Relaxed surfaces of Mg3Li2F8 (C2/m)

Miller indices refer to the conventional cell with roughly a = 19.9 Å, b = 3.0 Å, c = 4.6 Å, beta = 99.3°. A slab's termination, or an adsorbate's site, needn't be the most stable one. Unless it was free, the lattice is the bulk crystal's, which may come from another functional.

A (100) slab (16 F, 4 Li and 6 Mg atoms), relaxed in r2SCAN:
26
Lattice="3.0605 0 0 0 4.7944 0 0 0 31.857" pbc="T T F"
Li 0 1.831 7.426
F 1.53 2.696 7.434
F 0 0.161 8.025
Mg 1.53 4.032 8.855
F 0 3.018 9.73
F 1.53 0.66 10.262
Mg 0 1.608 11.141
F 1.53 2.554 12.026
F 0 0.181 12.527
Mg 1.53 3.996 13.405
F 0 3.097 14.292
F 1.53 0.526 14.858
Li 0 1.509 15.121
Li 1.53 0.123 16.736
F 0 1.106 16.999
F 1.53 3.33 17.565
Mg 0 2.432 18.452
F 1.53 1.451 19.33
F 0 3.873 19.831
Mg 1.53 0.024 20.716
F 0 0.973 21.596
F 1.53 3.409 22.128
Mg 0 2.395 23.002
F 1.53 1.471 23.832
F 0 3.731 24.423
Li 1.53 4.596 24.431

A (001) slab (24 F, 6 Li and 9 Mg atoms), relaxed in r2SCAN with the first 15 atoms held:
39
Lattice="3.0605 0 0 1.5303 9.7012 0 0 0 28.3772" pbc="T T F"
F 1.53 9.682 11.758
F 1.53 2.306 11.889
Li 3.061 5.519 12.399
F 3.061 7.436 12.498
Mg 3.061 1.573 12.955
F 1.53 5.411 13.411
Li 1.53 7.328 13.511
F 1.53 0.839 14.02
F 3.061 3.164 14.151
F 1.53 8.403 14.943
Mg 1.53 4.201 14.963
F 3.061 5.23 15.696
Mg 3.061 9.432 15.676
F 3.061 0.768 16.488
F 1.53 3.093 16.619
F 1.53 1.355 7.215
Li 3.061 4.825 7.729
F 3.061 6.594 7.711
Mg 3.061 0.903 8.278
F 1.53 4.42 8.549
Li 1.53 6.794 8.576
F 3.061 9.659 9.247
F 3.061 2.348 9.54
Mg 1.53 3.442 10.249
F 1.53 7.602 10.201
F 3.061 4.488 10.934
Mg 3.061 8.621 10.943
Li 3.061 6.315 17.155
F 3.061 8.236 17.258
Mg 3.061 2.35 17.665
F 1.53 6.222 18.214
Li 1.53 8.148 18.317
F 1.53 1.572 18.689
F 3.061 3.899 18.876
Mg 1.53 4.992 19.724
F 1.53 9.12 19.829
Mg 1.53 0.626 20.401
F 3.061 5.61 20.664
F 3.061 1.475 21.188

A (20-1) slab (24 F, 6 Li and 9 Mg atoms), relaxed in r2SCAN with the first 15 atoms held:
39
Lattice="3.0605 0 0 1.5303 10.0917 0 0 0 28.1459" pbc="T T F"
F 3.061 9.717 11.707
F 3.061 1.946 11.893
Mg 1.53 8.57 12.304
F 1.53 5.102 12.715
F 3.061 7.423 12.901
Li 3.061 2.224 13.662
Mg 3.061 5.667 13.844
F 1.53 9.415 14.107
F 1.53 1.655 14.506
F 3.061 3.872 14.648
F 1.53 6.203 15.047
Mg 3.061 9.951 15.31
Li 1.53 3.302 15.492
F 3.061 8.195 16.253
F 3.061 0.424 16.439
F 1.53 0.773 7.131
Mg 1.53 9.975 7.88
F 1.53 6.251 8.333
F 3.061 8.712 8.313
Li 3.061 3.884 9.062
Mg 3.061 6.994 9.306
F 3.061 0.757 9.614
F 1.53 3.105 9.771
F 3.061 5.262 10.28
F 1.53 7.681 10.506
Mg 1.53 1.359 10.759
Li 1.53 4.693 11.01
Mg 1.53 7.075 16.856
F 1.53 3.81 17.163
F 3.061 6.024 17.62
Li 3.061 0.476 18.287
Mg 3.061 4.178 18.368
F 1.53 8.102 18.576
F 3.061 2.253 18.861
F 1.53 0.183 19.375
F 1.53 4.258 19.633
Li 1.53 2.215 19.764
Mg 3.061 8.427 19.932
F 1.53 8.277 21.047
